Relaxed structures from a DFT study of an adlayer of cod on Al-terminated θ-CuAl2(001)

They can include metastable forms and reference structures, such as a clean host or a free molecule. Learned potentials proposed many of the starting structures, and made any amorphous part.

A slab (Al80C48Cu30H72), relaxed in rev-vdW-DF2 with the first 60 atoms held:
230
Lattice="13.5152 0 0 0 13.5152 0 0 0 27.5" pbc="T T F"
Al 2.275 0.068 6
Al 5.474 0.428 6
Al 13.447 2.275 6
Al 3.131 2.635 6
Al 7.681 2.771 6
Al 10.88 3.131 6
Al 5.338 4.978 6
Al 8.537 5.338 6
Al 13.087 5.474 6
Al 2.771 5.834 6
Al 10.744 7.681 6
Al 0.428 8.041 6
Al 4.978 8.177 6
Al 8.177 8.537 6
Al 2.635 10.384 6
Al 5.834 10.744 6
Al 10.384 10.88 6
Al 0.068 11.24 6
Al 8.041 13.087 6
Al 11.24 13.447 6
Cu 0 0 7.218
Cu 9.461 1.352 7.218
Cu 5.406 2.703 7.218
Cu 1.352 4.055 7.218
Cu 10.812 5.406 7.218
Cu 6.758 6.758 7.218
Cu 2.703 8.109 7.218
Cu 12.164 9.461 7.218
Cu 8.109 10.812 7.218
Cu 4.055 12.164 7.218
Al 3.987 0.924 8.435
Al 7.186 1.284 8.435
Al 11.736 1.419 8.435
Al 1.419 1.779 8.435
Al 9.393 3.627 8.435
Al 12.591 3.987 8.435
Al 3.627 4.122 8.435
Al 6.826 4.482 8.435
Al 1.284 6.33 8.435
Al 4.482 6.69 8.435
Al 9.033 6.826 8.435
Al 12.232 7.186 8.435
Al 6.69 9.033 8.435
Al 9.889 9.393 8.435
Al 0.924 9.529 8.435
Al 4.122 9.889 8.435
Al 12.096 11.736 8.435
Al 1.779 12.096 8.435
Al 6.33 12.232 8.435
Al 9.529 12.591 8.435
Cu 0 0 9.653
Cu 9.461 1.352 9.653
Cu 5.406 2.703 9.653
Cu 1.352 4.055 9.653
Cu 10.812 5.406 9.653
Cu 6.758 6.758 9.653
Cu 2.703 8.109 9.653
Cu 12.164 9.461 9.653
Cu 8.109 10.812 9.653
Cu 4.055 12.164 9.653
Al 13.161 5.553 10.712
Al 5.025 8.231 10.713
Al 5.474 0.389 10.78
Al 13.448 2.292 10.779
Al 10.871 3.147 10.831
Al 10.717 7.677 10.823
Al 8.159 8.533 10.844
Al 2.59 10.388 10.777
Al 0.029 11.241 10.793
Al 8.048 13.065 10.787
Al 2.291 0.102 10.91
Al 7.691 2.801 10.852
Al 5.395 4.945 10.922
Al 2.834 5.846 10.874
Al 0.467 8.091 10.859
Al 5.877 10.767 10.872
Al 10.388 10.887 10.914
Al 11.208 13.412 10.88
Al 3.157 2.636 10.952
Al 8.59 5.328 10.996
Cu 5.416 2.586 12.096
Cu 10.895 5.413 12.053
Cu 2.682 8.139 12.078
Cu 12.175 9.449 12.137
Cu 8.106 10.784 12.129
Cu 4.064 12.106 12.124
Cu 13.498 13.488 12.1
Cu 9.455 1.442 12.192
Cu 1.525 4.141 12.198
Cu 6.879 6.71 12.241
Al 12.48 7.078 12.94
Al 4.305 9.766 12.948
Al 7.107 0.923 12.972
Al 11.833 1.574 13.005
Al 12.749 4.105 13.043
Al 9.845 9.17 13.017
Al 1.73 11.806 12.969
Al 1.28 1.853 13.144
Al 4.585 6.946 13.085
Al 6.91 4.3 13.215
Al 9.423 12.63 13.181
Al 3.881 4.254 13.275
Al 4.304 0.689 13.38
Al 12.549 11.55 13.395
Al 9.926 3.638 13.548
Al 1.589 6.344 13.502
Al 9.142 6.624 13.521
Al 7.011 8.919 13.518
Al 0.867 9.246 13.486
Al 6.27 11.854 13.55
H 11.024 6.22 14.947
C 1.82 1.307 15.009
H 1.13 0.444 15.122
H 6.477 1.81 15.106
C 10.202 12.423 15.053
C 3.269 0.794 15.163
C 6.31 3.973 15.164
C 4.794 4.103 15.177
C 11.658 11.919 15.168
C 9.988 5.979 15.281
H 3.057 12.135 15.253
H 4.363 3.106 15.365
C 1.553 7.06 15.436
C 1.059 8.508 15.386
C 6.213 10.974 15.426
H 9.542 11.616 15.428
H 8.943 0.621 15.532
H 10.666 0.962 15.512
C 9.925 4.457 15.467
C 6.838 9.571 15.459
H 0.462 2.885 15.616
H 5.126 10.871 15.612
H 12.276 12.757 15.552
H 12.008 3.875 15.695
H 6.753 4.823 15.714
H 5.116 8.284 15.726
H 11.336 9.824 15.685
C 9.924 0.205 15.835
H 3.823 1.534 15.761
H 7.911 2.616 15.754
C 6.809 2.651 15.754
H 2.606 7.065 15.761
H 0.017 8.526 15.753
H 2.917 9.575 15.77
H 7.874 9.645 15.84
H 8.966 4.203 15.945
C 3.384 12.974 15.904
C 1.383 2.401 15.999
H 2.147 3.198 16.02
H 3.174 5.238 16.024
H 13.175 6.236 16.041
H 0.979 5.075 16.124
H 4.735 6.056 16.113
H 9.324 7.866 16.138
C 11.816 10.725 16.119
H 4.445 12.787 16.12
H 6.496 13.022 16.121
C 4.242 5.072 16.219
C 1.903 9.486 16.213
H 1.463 10.499 16.154
H 12.886 10.482 16.221
C 11.071 3.849 16.289
C 0.723 6.13 16.33
H 6.639 7.582 16.281
C 6.061 8.522 16.262
H 7.894 11.984 16.317
C 6.799 11.999 16.415
H 10.869 2.78 16.477
C 9.715 6.897 16.505
H 10.666 7.162 17.003
H 1.506 12.87 16.998
H 5.218 2.083 17.138
H 7.823 5.994 17.077
C 6.295 2.317 17.181
C 2.587 12.862 17.225
C 9.921 0.145 17.384
H 0.349 1.113 17.386
C 1.063 1.954 17.447
H 11.752 5.554 17.417
H 6.806 1.401 17.52
C 11.232 10.937 17.54
H 10.133 11.001 17.474
C 11.389 4.542 17.631
C 8.735 6.392 17.565
H 4.872 9.685 17.639
H 9.534 1.115 17.746
H 3.838 3.605 17.737
C 4.341 4.585 17.688
C 5.653 8.911 17.708
C 2.071 9.093 17.705
H 2.808 11.877 17.665
H 9.184 12.902 17.697
H 2.724 8.207 17.756
H 0.523 2.781 17.939
C 0.865 6.347 17.859
C 6.436 11.828 17.912
H 5.342 11.698 17.99
C 6.546 3.443 18.128
H 12.236 4.004 18.086
H 1.941 6.36 18.097
H 8.376 7.271 18.125
H 11.461 10.041 18.14
C 11.241 13.385 18.054
C 2.916 0.424 18.208
H 5.184 8.029 18.18
H 2.6 9.904 18.232
C 11.795 12.17 18.174
C 2.248 1.582 18.294
C 5.71 4.477 18.297
H 3.736 5.271 18.305
H 0.449 5.466 18.374
C 0.208 7.586 18.4
C 0.763 8.806 18.369
H 6.67 12.774 18.43
H 11.761 0.731 18.486
C 6.782 9.416 18.548
H 7.521 3.458 18.622
C 10.264 4.595 18.623
C 9.18 5.381 18.582
C 7.144 10.704 18.613
H 12.761 12.077 18.684
H 0.213 9.656 18.788
H 3.78 0.259 18.861
H 6.023 5.302 18.947
H 12.731 7.465 18.851
H 2.577 2.32 19.033
H 7.36 8.683 19.119
H 8.014 10.974 19.222
H 8.477 5.283 19.418
H 10.345 3.912 19.476

A slab (Al80C48Cu30H72), relaxed in rev-vdW-DF2 with the first 60 atoms held:
230
Lattice="13.5152 0 0 0 13.5152 0 0 0 27.5" pbc="T T F"
Al 2.275 0.068 6
Al 5.474 0.428 6
Al 13.447 2.275 6
Al 3.131 2.635 6
Al 7.681 2.771 6
Al 10.88 3.131 6
Al 5.338 4.978 6
Al 8.537 5.338 6
Al 13.087 5.474 6
Al 2.771 5.834 6
Al 10.744 7.681 6
Al 0.428 8.041 6
Al 4.978 8.177 6
Al 8.177 8.537 6
Al 2.635 10.384 6
Al 5.834 10.744 6
Al 10.384 10.88 6
Al 0.068 11.24 6
Al 8.041 13.087 6
Al 11.24 13.447 6
Cu 0 0 7.218
Cu 9.461 1.352 7.218
Cu 5.406 2.703 7.218
Cu 1.352 4.055 7.218
Cu 10.812 5.406 7.218
Cu 6.758 6.758 7.218
Cu 2.703 8.109 7.218
Cu 12.164 9.461 7.218
Cu 8.109 10.812 7.218
Cu 4.055 12.164 7.218
Al 3.987 0.924 8.435
Al 7.186 1.284 8.435
Al 11.736 1.419 8.435
Al 1.419 1.779 8.435
Al 9.393 3.627 8.435
Al 12.591 3.987 8.435
Al 3.627 4.122 8.435
Al 6.826 4.482 8.435
Al 1.284 6.33 8.435
Al 4.482 6.69 8.435
Al 9.033 6.826 8.435
Al 12.232 7.186 8.435
Al 6.69 9.033 8.435
Al 9.889 9.393 8.435
Al 0.924 9.529 8.435
Al 4.122 9.889 8.435
Al 12.096 11.736 8.435
Al 1.779 12.096 8.435
Al 6.33 12.232 8.435
Al 9.529 12.591 8.435
Cu 0 0 9.653
Cu 9.461 1.352 9.653
Cu 5.406 2.703 9.653
Cu 1.352 4.055 9.653
Cu 10.812 5.406 9.653
Cu 6.758 6.758 9.653
Cu 2.703 8.109 9.653
Cu 12.164 9.461 9.653
Cu 8.109 10.812 9.653
Cu 4.055 12.164 9.653
Al 5.567 0.36 10.726
Al 8.226 8.494 10.719
Al 2.293 0.079 10.773
Al 7.684 2.794 10.78
Al 8.532 5.356 10.841
Al 13.06 5.451 10.798
Al 2.792 5.825 10.845
Al 0.38 8.028 10.779
Al 10.38 10.916 10.77
Al 11.238 13.482 10.797
Al 13.428 2.297 10.881
Al 3.155 2.649 10.85
Al 10.897 3.123 10.92
Al 10.761 7.63 10.881
Al 4.94 8.127 10.921
Al 2.64 10.35 10.924
Al 5.849 10.675 10.862
Al 0.094 11.214 10.903
Al 8.095 13.049 10.891
Al 5.331 4.938 10.976
Cu 13.479 0.004 12.107
Cu 9.467 1.34 12.136
Cu 5.428 2.638 12.067
Cu 10.788 5.389 12.14
Cu 2.567 8.105 12.098
Cu 12.092 9.44 12.12
Cu 8.136 10.831 12.086
Cu 1.461 4.044 12.217
Cu 6.715 6.647 12.224
Cu 4.143 11.991 12.161
Al 4.108 0.745 13.037
Al 7.121 1.14 12.98
Al 1.571 1.652 13.028
Al 9.101 3.669 12.993
Al 0.904 6.386 12.977
Al 9.76 9.211 12.976
Al 11.777 11.755 12.967
Al 6.954 8.924 13.101
Al 1.836 12.137 13.057
Al 12.629 4.009 13.179
Al 4.278 6.582 13.174
Al 4.237 9.644 13.284
Al 11.539 0.899 13.428
Al 0.654 9.15 13.399
Al 6.319 11.98 13.428
Al 6.547 4.416 13.54
Al 8.929 6.516 13.529
Al 9.219 12.643 13.523
Al 3.653 3.491 13.607
Al 11.839 7.242 13.555
C 1.361 11.607 14.932
C 12.393 3.225 15.059
C 3.953 7.24 15.104
H 0.54 12.337 15.078
C 11.834 1.793 15.208
C 4.157 8.747 15.188
C 0.755 10.204 15.158
H 2.354 5.776 15.347
H 1.81 7.45 15.302
H 12.235 10.953 15.265
H 4.899 2.27 15.415
H 11.618 3.934 15.417
C 10.972 7.252 15.441
C 6.948 12.055 15.374
C 8.41 12.505 15.408
C 4.575 3.328 15.482
C 5.862 4.168 15.471
H 0.694 4.34 15.535
C 9.611 6.536 15.476
H 3.199 9.201 15.49
H 9.703 2.103 15.558
H 4.771 6.734 15.643
H 2.824 13.039 15.624
H 12.63 1.166 15.658
H 0.855 2.596 15.673
H 9.748 5.469 15.745
C 2.611 6.796 15.693
H 10.773 8.317 15.662
H 6.911 11.011 15.72
H 3.379 11.364 15.7
H 8.448 0.039 15.758
H 5.928 0.414 15.767
H 5.653 5.191 15.833
H 6.233 8.885 15.841
H 12.402 9.296 15.806
H 1.425 9.615 15.812
C 12.9 10.274 15.843
C 0.16 3.434 15.881
H 7.996 4.106 15.871
C 2.499 12.008 15.872
H 7.2 2.545 16.046
H 12.463 5.777 16.012
H 9.222 10.578 15.999
C 10.585 1.694 16.091
H 8.417 8.234 16.081
H 10.382 11.903 16.109
H 4.972 12.495 16.135
H 7.558 6.691 16.153
C 5.221 9.153 16.204
C 5.989 12.91 16.201
H 10.368 0.629 16.271
C 7.077 3.625 16.26
H 12.944 7.432 16.322
H 5.217 10.247 16.33
C 9.323 11.642 16.297
H 2.807 4.215 16.41
C 12.079 6.743 16.382
C 8.533 7.171 16.371
C 3.559 3.447 16.639
H 2.995 2.495 16.687
C 2.522 6.785 17.24
H 10.753 3.498 17.295
C 12.888 10.739 17.318
C 13.494 3.592 17.412
C 2.139 11.958 17.378
C 10.67 2.409 17.463
H 1.583 6.275 17.515
H 5.175 7.416 17.525
H 12.766 4.399 17.564
H 3.339 6.151 17.613
C 5.035 8.508 17.604
C 13.179 12.195 17.55
C 0.89 12.729 17.638
H 12.313 12.859 17.646
H 11.891 10.504 17.724
H 2.013 10.906 17.669
C 6.365 13.07 17.694
H 7.261 0.193 17.756
H 0.986 0.294 17.781
C 7.084 3.844 17.798
H 0.934 3.962 17.82
C 9.097 11.765 17.828
C 11.704 6.562 17.873
C 8.737 7.103 17.908
H 0.088 10.109 17.877
H 9.716 2.242 17.991
C 4.095 3.783 18.047
H 4.635 4.743 17.991
H 6.692 4.856 18.002
H 11.002 5.713 17.957
C 2.577 8.109 17.954
H 2.99 12.359 17.957
H 8.131 3.848 18.14
H 9.15 12.838 18.087
H 5.552 0.097 18.197
C 13.06 2.407 18.231
H 8.972 6.059 18.175
C 3.689 8.826 18.174
C 11.812 1.925 18.3
H 5.834 8.886 18.262
H 9.953 11.286 18.333
H 12.614 6.281 18.429
H 7.769 7.331 18.385
H 1.631 8.479 18.365
C 7.827 11.167 18.369
C 6.626 11.76 18.354
C 11.095 7.78 18.48
C 9.781 8.028 18.466
C 6.324 2.804 18.564
C 4.99 2.759 18.659
H 3.223 3.952 18.703
H 3.607 9.759 18.741
H 7.902 10.175 18.822
H 5.768 11.233 18.786
H 0.307 1.954 18.872
H 11.774 8.517 18.919
H 9.43 8.964 18.906
H 11.612 1.085 18.974
H 6.916 2.015 19.036
H 4.515 1.939 19.207

A slab (Al80C56Cu30H84), relaxed in rev-vdW-DF2 with the first 60 atoms held:
250
Lattice="13.5152 0 0 0 13.5152 0 0 0 27.5" pbc="T T F"
Al 2.275 0.068 6
Al 5.474 0.428 6
Al 13.447 2.275 6
Al 3.131 2.635 6
Al 7.681 2.771 6
Al 10.88 3.131 6
Al 5.338 4.978 6
Al 8.537 5.338 6
Al 13.087 5.474 6
Al 2.771 5.834 6
Al 10.744 7.681 6
Al 0.428 8.041 6
Al 4.978 8.177 6
Al 8.177 8.537 6
Al 2.635 10.384 6
Al 5.834 10.744 6
Al 10.384 10.88 6
Al 0.068 11.24 6
Al 8.041 13.087 6
Al 11.24 13.447 6
Cu 0 0 7.218
Cu 9.461 1.352 7.218
Cu 5.406 2.703 7.218
Cu 1.352 4.055 7.218
Cu 10.812 5.406 7.218
Cu 6.758 6.758 7.218
Cu 2.703 8.109 7.218
Cu 12.164 9.461 7.218
Cu 8.109 10.812 7.218
Cu 4.055 12.164 7.218
Al 3.987 0.924 8.435
Al 7.186 1.284 8.435
Al 11.736 1.419 8.435
Al 1.419 1.779 8.435
Al 9.393 3.627 8.435
Al 12.591 3.987 8.435
Al 3.627 4.122 8.435
Al 6.826 4.482 8.435
Al 1.284 6.33 8.435
Al 4.482 6.69 8.435
Al 9.033 6.826 8.435
Al 12.232 7.186 8.435
Al 6.69 9.033 8.435
Al 9.889 9.393 8.435
Al 0.924 9.529 8.435
Al 4.122 9.889 8.435
Al 12.096 11.736 8.435
Al 1.779 12.096 8.435
Al 6.33 12.232 8.435
Al 9.529 12.591 8.435
Cu 0 0 9.653
Cu 9.461 1.352 9.653
Cu 5.406 2.703 9.653
Cu 1.352 4.055 9.653
Cu 10.812 5.406 9.653
Cu 6.758 6.758 9.653
Cu 2.703 8.109 9.653
Cu 12.164 9.461 9.653
Cu 8.109 10.812 9.653
Cu 4.055 12.164 9.653
Al 2.764 5.798 10.745
Al 0.148 11.235 10.738
Al 2.287 0.126 10.774
Al 7.646 2.758 10.839
Al 5.353 4.946 10.826
Al 8.529 5.284 10.808
Al 10.709 7.712 10.757
Al 8.155 8.546 10.792
Al 2.668 10.401 10.753
Al 11.194 13.412 10.751
Al 5.505 0.464 10.861
Al 13.459 2.297 10.899
Al 3.103 2.715 10.859
Al 10.858 3.175 10.933
Al 0.409 7.967 10.877
Al 5.037 8.197 10.911
Al 5.854 10.748 10.908
Al 10.334 10.871 10.917
Al 8.043 13.104 10.914
Al 13.077 5.414 11.044
Cu 0.083 0.019 12.055
Cu 10.777 5.459 12.101
Cu 2.765 8.134 12.079
Cu 12.167 9.5 12.097
Cu 4.063 12.226 12.066
Cu 9.407 1.432 12.174
Cu 5.316 2.751 12.153
Cu 6.768 6.626 12.152
Cu 8.109 10.85 12.182
Cu 1.274 3.969 12.324
Al 4.294 6.346 12.906
Al 1.045 9.749 12.887
Al 12.143 11.801 12.908
Al 3.706 1.033 12.957
Al 11.745 1.331 13.002
Al 9.108 7.085 12.985
Al 4.072 10.017 13.128
Al 6.314 12.399 13.108
Al 1.423 6.33 13.176
Al 11.873 7.39 13.248
Al 7.087 8.904 13.32
Al 1.899 12.314 13.305
Al 9.558 12.696 13.262
Al 7.309 1.921 13.436
Al 9.268 3.868 13.353
Al 12.392 3.916 13.43
Al 9.988 9.73 13.571
Al 1.12 1.64 13.736
Al 6.367 4.525 13.705
Al 3.401 3.769 13.759
H 5.362 7.619 14.457
C 5.869 8.512 14.892
C 0.645 6.89 14.981
C 4.843 9.63 14.976
C 6.315 13.134 15.021
C 12.684 7.257 15.068
H 2.712 9.169 15.081
H 13.291 11.448 15.144
C 6.8 1.076 15.193
C 10.059 4.079 15.247
H 1.227 7.809 15.187
H 4.384 12.116 15.175
C 9.795 12.203 15.247
C 1.542 12.714 15.271
H 5.897 1.671 15.414
C 11.57 3.985 15.356
H 9.993 6.24 15.435
H 5.355 10.524 15.358
C 10.12 10.718 15.389
H 10.725 0.608 15.512
H 0.822 4.798 15.516
H 12.119 6.414 15.477
H 7.046 12.442 15.478
H 4.346 0.293 15.592
C 0.966 0.588 15.555
C 5.467 4.593 15.592
H 5.137 5.653 15.585
H 1.251 10.592 15.561
H 8.788 12.407 15.642
H 11.824 12.765 15.642
H 13.389 0.523 15.688
H 4.462 2.686 15.748
H 9.613 3.199 15.741
C 4.181 3.756 15.682
H 11.962 4.955 15.677
H 8.433 5.479 15.67
H 11.329 8.759 15.698
H 13 9.303 15.679
H 11.18 10.653 15.679
H 2.531 12.649 15.747
C 4.959 12.892 15.701
C 3.547 9.371 15.784
C 0.707 11.532 15.753
C 9.507 5.354 15.889
C 1.098 5.789 15.93
H 2.194 5.806 15.937
H 7.643 7.835 15.946
C 12.352 8.454 15.949
C 10.817 13.102 15.935
H 8.814 1.029 16.009
H 8.234 9.946 16.014
H 11.733 1.96 16.085
C 6.574 7.997 16.173
C 7.807 1.352 16.311
H 13.191 2.915 16.271
H 4.071 7.337 16.297
H 3.26 10.29 16.32
H 7.885 2.438 16.448
C 12.094 2.961 16.353
H 6.199 6.995 16.397
C 9.252 10.017 16.434
H 7.383 4.407 16.646
H 9.584 8.973 16.59
H 2.691 1.202 16.692
H 2.313 3.921 16.728
C 1.593 1.262 16.777
H 1.357 2.336 16.772
C 3.543 8.188 16.762
C 6.314 4.362 16.865
H 2.502 7.87 16.88
C 3.367 4.091 16.956
H 6.135 3.329 17.196
H 3.453 5.166 17.174
H 6.723 9.887 17.229
C 0.274 11.583 17.218
C 5.036 12.511 17.203
H 12.965 5.747 17.296
H 5.908 11.847 17.346
H 13.117 12.442 17.313
C 9.743 5.444 17.429
C 0.544 5.816 17.375
H 13.192 10.691 17.445
C 12.338 8.265 17.487
C 6.535 8.825 17.465
H 4.148 11.917 17.468
C 10.771 13.289 17.477
H 10.803 5.7 17.584
H 8.589 11.682 17.614
H 7.623 13.127 17.569
H 9.778 0.163 17.726
H 11.469 0.592 17.707
C 7.509 0.701 17.682
H 11.697 7.393 17.706
H 5.292 6.079 17.771
H 9.154 6.289 17.826
C 9.117 10.735 17.8
C 11.775 3.232 17.854
H 0.883 4.9 17.888
H 11.804 9.132 17.903
H 3.912 2.274 18.007
C 5.113 0.177 18.122
H 12.191 4.215 18.118
C 6.028 5.315 18.062
C 4.087 8.521 18.114
H 7.413 8.512 18.055
H 0.058 0.652 18.175
C 1.159 0.734 18.178
C 9.453 4.18 18.18
C 0.883 7.013 18.197
C 0.128 8.119 18.216
C 1.382 11.745 18.2
C 6.183 0.959 18.308
C 10.343 3.186 18.313
C 3.604 3.299 18.264
H 6.939 5.884 18.308
H 8.288 1.033 18.386
H 12.354 2.502 18.444
C 5.362 8.796 18.397
H 8.458 10.141 18.446
C 11.079 12.153 18.418
H 8.455 4.048 18.608
H 1.891 10.848 18.569
C 10.361 11.035 18.564
C 1.768 12.951 18.634
H 4.195 0.423 18.658
H 2.611 3.178 18.732
H 1.796 6.97 18.799
H 0.452 8.966 18.83
H 1.399 1.512 18.92
H 10.032 2.286 18.853
H 3.358 8.595 18.928
H 6.101 1.818 18.98
H 11.94 12.293 19.078
C 5.527 4.646 19.309
H 10.669 10.314 19.329
C 4.495 3.797 19.365
H 5.605 9.085 19.426
H 2.571 13.01 19.373
H 6.044 4.885 20.244
H 4.253 3.374 20.347

A slab (Al80C56Cu30H84), relaxed in rev-vdW-DF2 with the first 60 atoms held:
250
Lattice="13.5152 0 0 0 13.5152 0 0 0 27.5" pbc="T T F"
Al 2.275 0.068 6
Al 5.474 0.428 6
Al 13.447 2.275 6
Al 3.131 2.635 6
Al 7.681 2.771 6
Al 10.88 3.131 6
Al 5.338 4.978 6
Al 8.537 5.338 6
Al 13.087 5.474 6
Al 2.771 5.834 6
Al 10.744 7.681 6
Al 0.428 8.041 6
Al 4.978 8.177 6
Al 8.177 8.537 6
Al 2.635 10.384 6
Al 5.834 10.744 6
Al 10.384 10.88 6
Al 0.068 11.24 6
Al 8.041 13.087 6
Al 11.24 13.447 6
Cu 0 0 7.218
Cu 9.461 1.352 7.218
Cu 5.406 2.703 7.218
Cu 1.352 4.055 7.218
Cu 10.812 5.406 7.218
Cu 6.758 6.758 7.218
Cu 2.703 8.109 7.218
Cu 12.164 9.461 7.218
Cu 8.109 10.812 7.218
Cu 4.055 12.164 7.218
Al 3.987 0.924 8.435
Al 7.186 1.284 8.435
Al 11.736 1.419 8.435
Al 1.419 1.779 8.435
Al 9.393 3.627 8.435
Al 12.591 3.987 8.435
Al 3.627 4.122 8.435
Al 6.826 4.482 8.435
Al 1.284 6.33 8.435
Al 4.482 6.69 8.435
Al 9.033 6.826 8.435
Al 12.232 7.186 8.435
Al 6.69 9.033 8.435
Al 9.889 9.393 8.435
Al 0.924 9.529 8.435
Al 4.122 9.889 8.435
Al 12.096 11.736 8.435
Al 1.779 12.096 8.435
Al 6.33 12.232 8.435
Al 9.529 12.591 8.435
Cu 0 0 9.653
Cu 9.461 1.352 9.653
Cu 5.406 2.703 9.653
Cu 1.352 4.055 9.653
Cu 10.812 5.406 9.653
Cu 6.758 6.758 9.653
Cu 2.703 8.109 9.653
Cu 12.164 9.461 9.653
Cu 8.109 10.812 9.653
Cu 4.055 12.164 9.653
Al 8.239 8.541 10.737
Al 2.542 10.431 10.66
Al 11.2 13.405 10.749
Al 2.275 0.104 10.797
Al 5.53 0.437 10.834
Al 3.115 2.686 10.824
Al 10.775 7.708 10.826
Al 0.373 7.997 10.817
Al 4.964 8.174 10.808
Al 5.842 10.767 10.836
Al 0.046 11.262 10.761
Al 13.424 2.283 10.893
Al 7.675 2.768 10.859
Al 8.514 5.319 10.865
Al 13.045 5.39 10.89
Al 2.787 5.785 10.939
Al 10.334 10.862 10.934
Al 10.821 3.184 10.966
Al 5.319 4.964 10.964
Al 8.082 13.099 10.95
Cu 0.088 0.004 12.067
Cu 5.376 2.688 12.108
Cu 10.808 5.536 12.127
Cu 2.628 8.118 12.053
Cu 12.154 9.491 12.123
Cu 4.058 12.204 12.081
Cu 9.437 1.369 12.222
Cu 6.701 6.725 12.163
Cu 8.095 10.857 12.171
Cu 1.274 3.964 12.255
Al 3.735 1.004 12.934
Al 0.998 6.375 12.948
Al 6.601 9.06 12.928
Al 0.996 9.812 12.912
Al 4.017 9.95 12.893
Al 9.014 7.132 12.997
Al 12.09 11.819 12.968
Al 11.734 1.212 13.078
Al 6.323 12.437 13.099
Al 9.262 3.895 13.302
Al 12.367 3.892 13.325
Al 4.412 6.911 13.252
Al 1.897 12.318 13.378
Al 7.345 1.865 13.452
Al 3.467 3.73 13.503
Al 6.524 4.516 13.491
Al 11.692 7.535 13.524
Al 9.878 9.671 13.534
Al 9.542 12.605 13.505
Al 1.147 1.663 13.694
C 5.297 9.204 14.638
C 0.39 6.739 14.853
H 4.677 10.104 14.892
H 1.137 7.536 14.971
C 4.537 7.937 15.035
C 6.367 13.141 15.05
H 2.542 8.74 15.089
H 7.233 10.156 15.109
C 6.877 1.072 15.243
C 10.012 4.166 15.197
H 0.506 4.582 15.208
C 11.513 3.985 15.254
C 5.647 4.602 15.334
H 5.372 5.666 15.346
C 12.592 7.382 15.319
C 1.637 12.835 15.342
H 4.338 0.235 15.415
C 4.318 3.853 15.396
H 1.975 5.474 15.424
H 10.052 6.324 15.402
C 10.135 10.448 15.418
H 11.24 10.461 15.431
H 0.006 11.385 15.358
H 4.527 12.013 15.36
H 5.995 1.684 15.508
H 4.509 2.762 15.482
H 7.108 8.431 15.512
C 6.553 9.388 15.526
C 9.735 11.924 15.486
H 7.091 12.437 15.495
C 0.993 0.687 15.562
H 11.978 4.931 15.556
C 0.898 5.528 15.625
H 13.417 0.569 15.698
H 9.543 3.305 15.702
H 8.479 5.641 15.738
H 5.197 7.364 15.7
C 5.016 12.933 15.734
H 11.973 6.639 15.839
C 3.247 8.238 15.781
H 1.574 10.737 15.802
H 2.649 12.869 15.76
H 10.704 0.31 15.872
H 11.465 1.939 15.897
C 9.557 5.458 15.877
C 0.925 11.62 15.938
H 8.741 12.037 15.949
H 11.773 12.445 15.94
H 8.886 0.832 16.025
H 0.313 9.005 16.028
H 13.039 2.696 16.058
H 2.775 7.297 16.095
C 11.964 2.877 16.195
H 12.13 9.331 16.214
C 10.766 12.784 16.235
C 7.93 1.281 16.329
H 7.543 4.172 16.346
C 12.871 8.533 16.303
H 8.722 8.997 16.251
H 8.129 2.355 16.427
H 2.454 3.949 16.414
C 9.65 9.5 16.542
C 3.475 4.281 16.598
C 6.498 4.372 16.605
H 3.458 5.381 16.639
H 10.373 8.674 16.647
C 1.587 1.468 16.741
H 2.688 1.467 16.655
H 1.287 2.526 16.668
H 3.657 10.158 16.724
H 5.501 10.636 16.852
C 3.366 9.138 17.03
C 6.22 9.824 16.966
H 6.167 3.453 17.105
C 0.608 5.488 17.14
H 6.244 6.487 17.053
H 13.037 5.612 17.254
C 5.019 12.863 17.285
C 9.913 5.506 17.396
H 7.119 10.27 17.4
C 0.499 11.726 17.409
H 0.84 4.475 17.505
H 11.002 5.649 17.476
H 2.363 9.224 17.468
H 13.246 12.509 17.46
C 6.472 5.551 17.596
H 5.856 12.224 17.596
H 4.093 12.354 17.596
C 7.586 0.75 17.745
C 11.74 3.099 17.718
H 0.004 10.785 17.69
H 7.575 13.161 17.717
H 9.451 6.405 17.84
C 12.916 8.154 17.813
H 8.757 11.011 17.809
C 10.681 12.877 17.785
H 4.414 2.838 17.911
C 5.651 8.835 17.935
C 9.399 10.122 17.937
C 5.13 0.626 18.048
C 3.822 3.752 18.014
H 12.281 4.007 18.016
H 7.481 5.731 17.991
C 1.278 6.487 18.025
H 12.116 7.417 18.011
C 4.338 8.586 18.018
H 9.632 13.069 18.042
H 11.23 0.271 18.082
H 0.091 0.836 18.166
C 1.18 1.011 18.174
H 12.246 2.273 18.239
C 10.337 3.19 18.242
C 9.545 4.267 18.157
C 6.293 1.241 18.298
C 0.715 7.658 18.346
H 8.403 1.045 18.419
H 12.633 9.048 18.384
C 1.578 12.056 18.384
H 4.208 1.023 18.472
H 2.877 3.432 18.483
H 2.249 6.221 18.453
H 8.817 9.393 18.528
H 8.561 4.218 18.631
H 6.344 8.354 18.632
C 11.169 11.739 18.642
C 10.598 10.533 18.724
C 1.876 13.316 18.727
H 9.964 2.319 18.79
C 5.57 5.459 18.79
H 3.965 7.877 18.763
H 2.141 11.231 18.835
H 1.346 1.86 18.858
H 6.308 2.149 18.911
C 4.483 4.699 18.977
H 1.241 8.319 19.044
H 12.03 11.946 19.284
H 11.004 9.803 19.43
H 2.667 13.487 19.462
H 5.861 6.108 19.625
H 4.001 4.777 19.958
